Relaxed structures from a DFT study of these cases:
- the etch step (*Si)2(*SiH)GeH + F2(g) → (*Si)(*SiH)GeHF + *SiF (F2 breaking the Ge-Si back bond; Ge in place of the reacting Si atom) on Si(100)-(2×1), with one H on each dimer atom
- the etch step F2(g) → F (on a further Si and a further Si) + F (on its neighbour Si), with the surface's Si-Si parted (the first reaction of F2 near the Ge-Si back bond of (*Si)2(*SiH)GeH; Ge in place of the reacting Si atom) on Si(100)-(2×1), with one H on each dimer atom

They can include metastable forms and reference structures, such as a clean host or a free molecule. Learned potentials proposed many of the starting structures, and made any amorphous part.

A slab (GeH24Si55), relaxed in r2SCAN+rVV10 with the first 32 atoms held:
80
Lattice="10.8715 0 0 0 10.8715 0 0 0 22.5" pbc="T T F"
H 0.806 0.806 6.005
H 6.239 0.804 6
H 1.912 1.912 6.005
H 7.35 1.914 6
H 3.524 3.524 6.005
H 8.957 3.522 6
H 4.63 4.63 6.005
H 10.068 4.632 6
H 0.804 6.239 6
H 6.242 6.242 6.005
H 7.348 7.348 6.005
H 1.914 7.35 6
H 3.522 8.957 6
H 8.959 8.959 6.005
H 4.632 10.068 6
H 10.066 10.066 6.005
Si 0 0 6.928
Si 5.436 0 6.928
Si 2.718 2.718 6.928
Si 8.154 2.718 6.928
Si 0 5.436 6.928
Si 5.436 5.436 6.928
Si 2.718 8.154 6.928
Si 8.154 8.154 6.928
Si 4.077 1.359 8.287
Si 9.513 1.359 8.287
Si 1.359 4.077 8.287
Si 6.795 4.077 8.287
Si 4.077 6.795 8.287
Si 9.513 6.795 8.287
Si 1.359 9.513 8.287
Si 6.795 9.513 8.287
Si 8.13 0.024 9.643
Si 5.457 2.696 9.644
Si 10.849 2.741 9.643
Si 8.177 5.412 9.642
Si 2.694 5.459 9.644
Si 0.024 8.13 9.643
Si 5.413 8.176 9.643
Si 2.741 10.848 9.642
Si 1.36 1.358 10.917
Si 4.075 4.078 10.921
Si 6.795 6.793 10.917
Si 9.513 9.512 10.915
Si 6.793 1.36 11.084
Si 9.512 4.076 11.081
Si 1.359 6.794 11.086
Si 4.077 9.513 11.082
Si -0.001 0 12.231
Si 2.716 2.718 12.236
Si 5.436 5.437 12.236
Si 8.154 8.154 12.231
Si 5.434 0 12.483
Si 8.154 2.719 12.483
Si 10.868 5.435 12.485
Si 2.718 8.157 12.485
Si 9.586 1.279 13.722
Si 3.999 1.433 13.727
Si 1.418 3.987 13.722
Si 6.721 4.154 13.727
Si 4.166 6.735 13.722
Si 9.435 6.872 13.725
Si 6.875 9.439 13.722
Si 1.281 9.59 13.725
Si 2.207 0.507 14.946
Si 0.498 2.203 14.945
Si 7.646 5.946 14.946
Si 5.95 7.656 14.945
Si 10.363 8.662 14.943
Si 8.661 10.364 14.942
Si 4.952 3.202 14.951
Ge 3.222 4.931 14.98
H 2.584 0.128 16.34
H 0.12 2.584 16.338
H 5.337 2.817 16.341
H 8.025 5.569 16.34
H 5.568 8.033 16.338
H 10.741 8.284 16.338
H 8.281 10.744 16.335
H 2.832 5.321 16.413

A slab (GeH24Si55), relaxed in r2SCAN+rVV10 with the first 32 atoms held:
80
Lattice="10.8715 0 0 0 10.8715 0 0 0 25" pbc="T T F"
H 0.806 0.806 6.005
H 6.239 0.804 6
H 1.912 1.912 6.005
H 7.35 1.914 6
H 3.524 3.524 6.005
H 8.957 3.522 6
H 4.63 4.63 6.005
H 10.068 4.632 6
H 0.804 6.239 6
H 6.242 6.242 6.005
H 7.348 7.348 6.005
H 1.914 7.35 6
H 3.522 8.957 6
H 8.959 8.959 6.005
H 4.632 10.068 6
H 10.066 10.066 6.005
Si 0 0 6.928
Si 5.436 0 6.928
Si 2.718 2.718 6.928
Si 8.154 2.718 6.928
Si 0 5.436 6.928
Si 5.436 5.436 6.928
Si 2.718 8.154 6.928
Si 8.154 8.154 6.928
Si 4.077 1.359 8.287
Si 9.513 1.359 8.287
Si 1.359 4.077 8.287
Si 6.795 4.077 8.287
Si 4.077 6.795 8.287
Si 9.513 6.795 8.287
Si 1.359 9.513 8.287
Si 6.795 9.513 8.287
Si 8.13 0.024 9.643
Si 5.457 2.696 9.644
Si 10.849 2.741 9.643
Si 8.177 5.412 9.642
Si 2.694 5.459 9.644
Si 0.024 8.13 9.643
Si 5.413 8.176 9.643
Si 2.741 10.848 9.642
Si 1.36 1.358 10.917
Si 4.075 4.078 10.921
Si 6.796 6.793 10.917
Si 9.513 9.512 10.915
Si 6.793 1.36 11.084
Si 9.512 4.076 11.081
Si 1.359 6.794 11.086
Si 4.077 9.513 11.082
Si -0.001 0 12.231
Si 2.716 2.718 12.236
Si 5.436 5.437 12.236
Si 8.154 8.154 12.231
Si 5.434 0 12.483
Si 8.154 2.719 12.483
Si 10.868 5.435 12.485
Si 2.718 8.157 12.485
Si 9.586 1.279 13.722
Si 3.999 1.433 13.727
Si 1.418 3.987 13.722
Si 6.721 4.154 13.727
Si 4.166 6.735 13.722
Si 9.435 6.872 13.725
Si 6.875 9.439 13.722
Si 1.281 9.59 13.725
Si 2.207 0.507 14.946
Si 0.498 2.203 14.945
Si 7.646 5.946 14.946
Si 5.95 7.656 14.945
Si 10.363 8.662 14.943
Si 8.661 10.364 14.942
Si 4.952 3.202 14.951
Ge 3.222 4.931 14.98
H 2.584 0.128 16.34
H 0.12 2.584 16.338
H 5.337 2.817 16.34
H 8.025 5.569 16.34
H 5.568 8.033 16.338
H 10.741 8.284 16.338
H 8.281 10.744 16.335
H 2.832 5.321 16.413

A slab (F2GeH24Si55), relaxed in r2SCAN+rVV10 with the first 32 atoms held:
82
Lattice="10.8715 0 0 0 10.8715 0 0 0 22.5" pbc="T T F"
H 0.806 0.806 6.005
H 6.239 0.804 6
H 1.912 1.912 6.005
H 7.35 1.914 6
H 3.524 3.524 6.005
H 8.957 3.522 6
H 4.63 4.63 6.005
H 10.068 4.632 6
H 0.804 6.239 6
H 6.242 6.242 6.005
H 7.348 7.348 6.005
H 1.914 7.35 6
H 3.522 8.957 6
H 8.959 8.959 6.005
H 4.632 10.068 6
H 10.066 10.066 6.005
Si 0 0 6.928
Si 5.436 0 6.928
Si 2.718 2.718 6.928
Si 8.154 2.718 6.928
Si 0 5.436 6.928
Si 5.436 5.436 6.928
Si 2.718 8.154 6.928
Si 8.154 8.154 6.928
Si 4.077 1.359 8.287
Si 9.513 1.359 8.287
Si 1.359 4.077 8.287
Si 6.795 4.077 8.287
Si 4.077 6.795 8.287
Si 9.513 6.795 8.287
Si 1.359 9.513 8.287
Si 6.795 9.513 8.287
Si 2.721 0.019 9.619
Si 8.13 0.022 9.641
Si 5.45 2.698 9.647
Si 2.693 5.453 9.646
Si 0.028 8.111 9.643
Si 5.426 8.16 9.63
Si 10.85 2.747 9.655
Si 8.185 5.408 9.668
Si 1.359 1.378 10.948
Si 4.049 4.059 10.937
Si 6.771 6.767 10.946
Si 9.505 9.49 10.897
Si 4.102 9.571 10.977
Si 6.801 1.372 11.078
Si 9.552 4.087 11.128
Si 1.37 6.783 11.098
Si 8.167 8.117 12.227
Si 10.845 10.863 12.206
Si 2.729 2.713 12.311
Si 5.373 5.416 12.279
Si 2.726 8.277 12.342
Si 5.456 10.838 12.439
Si 8.14 2.737 12.49
Si 0.07 5.414 12.586
Si 4.168 6.948 13.605
Si 9.531 1.232 13.689
Si 4.022 1.335 13.715
Si 9.431 6.842 13.747
Si 6.885 9.412 13.695
Si 1.261 9.573 13.677
Si 6.683 4.147 13.759
Si 1.453 3.903 13.899
F 2.995 6.284 14.514
Si 2.195 0.438 14.933
Si 0.428 2.079 14.936
Si 10.365 8.645 14.932
Si 8.646 10.333 14.931
Si 5.131 2.922 15.039
Si 7.617 5.946 14.97
Si 5.943 7.675 14.956
Ge 3.081 3.968 15.773
H 5.776 2.299 16.233
H 2.566 0.031 16.319
H 0.038 2.416 16.336
H 5.523 8.097 16.321
H 10.772 8.299 16.324
H 8.259 10.726 16.316
H 7.986 5.577 16.368
H 2.497 2.998 16.828
F 3.39 5.353 16.804
